Relaxed surfaces of Ca5Sb2Te2 (Cmce)

Miller indices refer to the conventional cell with roughly a = 15.5 Å, b = 8.6 Å, c = 8.6 Å. A slab's termination, or an adsorbate's site, needn't be the most stable one. Unless it was free, the lattice is the bulk crystal's, which may come from another functional.

A (100) slab (20 Ca, 8 Sb and 8 Te atoms), relaxed in r2SCAN+rVV10:
36
Lattice="8.4923 0 0 0 8.5349 0 0 0 29.0238" pbc="T T F"
Te 4.246 0 7.55
Te 0 4.267 7.55
Ca 1.396 1.404 8.68
Ca 5.643 2.863 8.68
Ca 2.85 5.672 8.68
Ca 7.096 7.13 8.68
Ca 4.246 0 10.646
Ca 0 4.267 10.646
Sb 7.222 1.28 10.664
Sb 2.976 2.987 10.664
Sb 5.516 5.548 10.664
Sb 1.27 7.255 10.664
Ca 1.317 1.291 12.635
Ca 5.563 2.977 12.635
Ca 2.929 5.558 12.635
Ca 7.175 7.244 12.635
Te 4.246 0 13.802
Te 0 4.267 13.802
Te 0 0 15.222
Te 4.246 4.267 15.222
Ca 5.563 1.291 16.389
Ca 1.317 2.977 16.389
Ca 7.175 5.558 16.389
Ca 2.929 7.244 16.389
Ca 0 0 18.378
Sb 2.976 1.28 18.36
Sb 7.222 2.987 18.36
Ca 4.246 4.267 18.378
Sb 1.27 5.548 18.36
Sb 5.516 7.255 18.36
Ca 5.643 1.404 20.344
Ca 1.396 2.863 20.344
Ca 7.096 5.672 20.344
Ca 2.85 7.13 20.344
Te 0 0 21.474
Te 4.246 4.267 21.474

A (001) slab (40 Ca, 16 Sb and 16 Te atoms), relaxed in r2SCAN+rVV10:
72
Lattice="8.4923 0 0 0 15.425 0 0 0 32.0898" pbc="T T F"
Ca 8.107 7.713 7.589
Te 0.2 4.689 7.756
Te 0.2 10.736 7.756
Sb 1.375 0 8.741
Sb 5.275 7.713 8.755
Ca 7.687 2.026 8.911
Ca 7.687 13.399 8.911
Ca 2.897 5.702 8.961
Ca 2.897 9.723 8.961
Sb 5.672 0 10.268
Ca 7.118 5.728 10.44
Ca 7.118 9.697 10.44
Ca 2.97 1.804 10.52
Sb 1.209 7.713 10.457
Ca 2.97 13.621 10.52
Te 4.198 4.5 11.66
Te 4.198 10.925 11.66
Ca 0.025 0 11.8
Ca 4.193 7.713 11.79
Te 8.463 3.149 11.897
Te 8.463 12.276 11.897
Ca 5.581 1.927 12.968
Ca 5.581 13.498 12.968
Sb 2.961 0 13.128
Ca 1.246 5.739 13.059
Sb 7.137 7.713 13.076
Ca 1.246 9.686 13.059
Sb 7.192 0 14.745
Sb 2.925 7.713 14.705
Ca 1.305 1.987 14.781
Ca 5.561 5.726 14.784
Ca 5.561 9.699 14.784
Ca 1.305 13.438 14.781
Ca 4.27 0 16.04
Te 4.244 3.14 16.002
Te 4.244 12.285 16.002
Te 0.002 4.573 16.088
Ca 8.469 7.713 16.05
Te 0.002 10.852 16.088
Ca 7.177 1.987 17.306
Ca 2.941 5.726 17.309
Sb 5.547 7.713 17.345
Ca 2.941 9.699 17.309
Ca 7.177 13.438 17.306
Sb 1.321 0 17.385
Sb 5.601 0 19.014
Ca 3.001 1.974 19.031
Sb 1.285 7.713 18.962
Ca 3.001 13.452 19.031
Ca 7.157 5.785 19.122
Ca 7.157 9.64 19.122
Te 4.276 4.564 20.193
Te 4.276 10.861 20.193
Ca 0.053 0 20.3
Ca 4.221 7.713 20.289
Te 0.048 3.212 20.429
Te 0.048 12.213 20.429
Sb 3.037 0 21.633
Ca 1.277 5.908 21.57
Ca 1.277 9.517 21.57
Ca 5.621 1.985 21.65
Ca 5.621 13.44 21.65
Sb 7.066 7.713 21.822
Ca 1.349 2.011 23.129
Ca 1.349 13.414 23.129
Ca 5.051 5.687 23.179
Ca 5.051 9.738 23.179
Sb 7.463 0 23.335
Sb 2.871 7.713 23.349
Te 4.046 3.023 24.334
Te 4.046 12.402 24.334
Ca 4.632 0 24.501

A (110) slab (40 Ca, 16 Sb and 16 Te atoms), relaxed in r2SCAN+rVV10 with the first 30 atoms held:
72
Lattice="8.8041 0 0 0 17.0698 0 0 0 29.8987" pbc="T T F"
Sb 6.125 1.32 12.377
Sb 6.125 9.855 12.377
Te 0.708 4.267 12.747
Te 0.708 12.802 12.747
Ca 3.606 2.992 12.856
Ca 3.606 11.527 12.856
Ca 7.859 7.26 13.323
Ca 7.859 15.795 13.323
Te 1.953 0 13.432
Te 1.953 8.535 13.432
Sb 5.34 5.587 13.802
Sb 5.34 14.122 13.802
Ca 7.066 2.992 14.761
Ca 7.066 11.527 14.761
Ca 4.708 0 14.949
Ca 4.708 8.535 14.949
Ca 2.35 5.542 15.137
Ca 2.35 14.077 15.137
Sb 4.077 2.947 16.096
Sb 4.077 11.482 16.096
Te 7.464 0 16.466
Te 7.464 8.535 16.466
Ca 1.558 1.275 16.576
Ca 1.558 9.81 16.576
Ca 5.811 5.542 17.042
Ca 5.811 14.077 17.042
Te 8.709 4.267 17.152
Te 8.709 12.802 17.152
Sb 3.292 7.215 17.522
Sb 3.292 15.75 17.522
Ca 0.066 0.39 7.67
Ca 6.065 13.725 7.982
Ca 5.703 5.587 8.132
Sb 7.895 3.15 8.413
Sb 8.071 11.619 8.504
Te 3.022 7.993 8.776
Te 2.662 16.829 9.004
Ca 5.434 1.403 9.303
Ca 5.628 9.814 9.26
Ca 1.075 5.463 9.467
Ca 1.054 13.911 9.64
Te 3.898 12.65 9.832
Sb 7.304 15.848 9.754
Te 3.804 4.015 9.893
Sb 7.36 7.158 10.018
Ca 0.548 9.555 10.431
Ca 0.294 1.422 11.008
Ca 6.722 4.304 11.271
Ca 6.775 12.718 11.271
Ca 4.32 15.703 11.406
Ca 4.334 7.259 11.472
Ca 5.083 1.276 18.427
Ca 5.097 9.901 18.492
Ca 2.695 4.231 18.628
Ca 2.642 12.887 18.628
Ca 0.318 7.113 18.89
Ca 0.064 16.05 19.468
Sb 2.056 1.376 19.881
Te 5.613 4.52 20.006
Sb 2.113 9.757 20.144
Te 5.519 12.955 20.067
Ca 8.363 11.694 20.259
Ca 8.341 3.072 20.432
Ca 3.982 7.132 20.595
Ca 3.789 15.79 20.639
Te 6.755 8.776 20.895
Te 6.395 0.542 21.123
Sb 1.345 13.986 21.394
Sb 1.522 5.385 21.485
Ca 3.713 2.948 21.767
Ca 3.352 11.88 21.917
Ca 0.547 8.145 22.229
